Relaxed structures: Nb2V3Al

In Nb2V3Al, one Nb atom in 12 was replaced by Ti or Mn. All runs used one cell of 36 atoms, in which the atoms and the lattice relaxed.

Ti substituting for Nb in Nb2V3Al (P63/mmc), 1 in 12, relaxed in r2SCAN:
{"group": "P31m", "cell": {"a": 8.502, "c": 8.721}, "sites": [["Al", "3c", 0, 0.6673, 0.5001], ["Al", "3c", 0, 0.668, 0.0001], ["Nb", "1a", 0, 0, 0.4377], ["Nb", "2b", "1/3", "2/3", 0.0614], ["Nb", "2b", "1/3", "2/3", 0.4389], ["Nb", "3c", 0, 0.3344, 0.5616], ["Nb", "3c", 0, 0.335, 0.9387], ["Ti", "1a", 0, 0, 0.0571], ["V", "3c", 0, 0.4964, 0.2505], ["V", "3c", 0, 0.8386, 0.75], ["V", "6d", 0.1614, 0.3338, 0.2502], ["V", "6d", 0.1715, 0.6673, 0.7502]]}

Ti substituting for Nb in Nb2V3Al (P63/mmc), 1 in 12, relaxed in PBEsol:
{"group": "P31m", "cell": {"a": 8.435, "c": 8.658}, "sites": [["Al", "3c", 0, 0.667, 0.5], ["Al", "3c", 0, 0.6681, 0.0001], ["Nb", "1a", 0, 0, 0.4375], ["Nb", "2b", "1/3", "2/3", 0.0616], ["Nb", "2b", "1/3", "2/3", 0.4386], ["Nb", "3c", 0, 0.334, 0.5618], ["Nb", "3c", 0, 0.3348, 0.9383], ["Ti", "1a", 0, 0, 0.0582], ["V", "3c", 0, 0.496, 0.2502], ["V", "3c", 0, 0.8386, 0.75], ["V", "6d", 0.1613, 0.3334, 0.2502], ["V", "6d", 0.1715, 0.667, 0.7501]]}

Ti substituting for Nb in Nb2V3Al (P63/mmc), 1 in 12, relaxed in r2SCAN+rVV10:
{"group": "P31m", "cell": {"a": 8.482, "c": 8.701}, "sites": [["Al", "3c", 0, 0.6675, 0.5001], ["Al", "3c", 0, 0.6682, 0.0001], ["Nb", "1a", 0, 0, 0.4376], ["Nb", "2b", "1/3", "2/3", 0.0614], ["Nb", "2b", "1/3", "2/3", 0.4389], ["Nb", "3c", 0, 0.3346, 0.5616], ["Nb", "3c", 0, 0.3352, 0.9386], ["Ti", "1a", 0, 0, 0.0574], ["V", "3c", 0, 0.4967, 0.2505], ["V", "3c", 0, 0.8386, 0.75], ["V", "6d", 0.1613, 0.3339, 0.2501], ["V", "6d", 0.1716, 0.6676, 0.7502]]}

Mn substituting for Nb in Nb2V3Al (P63/mmc), 1 in 12, spin-polarized, relaxed in r2SCAN:
{"group": "P31m", "cell": {"a": 8.499, "c": 8.696}, "sites": [["Al", "3c", 0, 0.6659, 0.9998], ["Al", "3c", 0, 0.6668, 0.4997], ["Mn", "1a", 0, 0, 0.0631], ["Nb", "1a", 0, 0, 0.4375], ["Nb", "2b", "1/3", "2/3", 0.0608], ["Nb", "2b", "1/3", "2/3", 0.4378], ["Nb", "3c", 0, 0.3331, 0.5612], ["Nb", "3c", 0, 0.3332, 0.9378], ["V", "3c", 0, 0.4941, 0.251], ["V", "3c", 0, 0.8385, 0.751], ["V", "6d", 0.1619, 0.3331, 0.2497], ["V", "6d", 0.1715, 0.6682, 0.7504]]}

Mn substituting for Nb in Nb2V3Al (P63/mmc), 1 in 12, spin-polarized, relaxed in PBEsol:
{"group": "P31m", "cell": {"a": 8.416, "c": 8.617}, "sites": [["Al", "3c", 0, 0.6667, 0.4995], ["Al", "3c", 0, 0.6678, 0.0001], ["Mn", "1a", 0, 0, 0.0647], ["Nb", "1a", 0, 0, 0.4374], ["Nb", "2b", "1/3", "2/3", 0.0616], ["Nb", "2b", "1/3", "2/3", 0.4362], ["Nb", "3c", 0, 0.3302, 0.9393], ["Nb", "3c", 0, 0.3328, 0.5616], ["V", "3c", 0, 0.4947, 0.2501], ["V", "3c", 0, 0.8388, 0.752], ["V", "6d", 0.1584, 0.3266, 0.2485], ["V", "6d", 0.1714, 0.6676, 0.7506]]}

Mn substituting for Nb in Nb2V3Al (P63/mmc), 1 in 12, spin-polarized, relaxed in r2SCAN+rVV10:
{"group": "P31m", "cell": {"a": 8.477, "c": 8.678}, "sites": [["Al", "3c", 0, 0.6663, 0.9998], ["Al", "3c", 0, 0.6669, 0.4997], ["Mn", "1a", 0, 0, 0.0631], ["Nb", "1a", 0, 0, 0.4374], ["Nb", "2b", "1/3", "2/3", 0.061], ["Nb", "2b", "1/3", "2/3", 0.4377], ["Nb", "3c", 0, 0.3331, 0.5613], ["Nb", "3c", 0, 0.3333, 0.9379], ["V", "3c", 0, 0.4943, 0.2509], ["V", "3c", 0, 0.8385, 0.751], ["V", "6d", 0.1618, 0.3331, 0.2497], ["V", "6d", 0.1716, 0.6683, 0.7504]]}
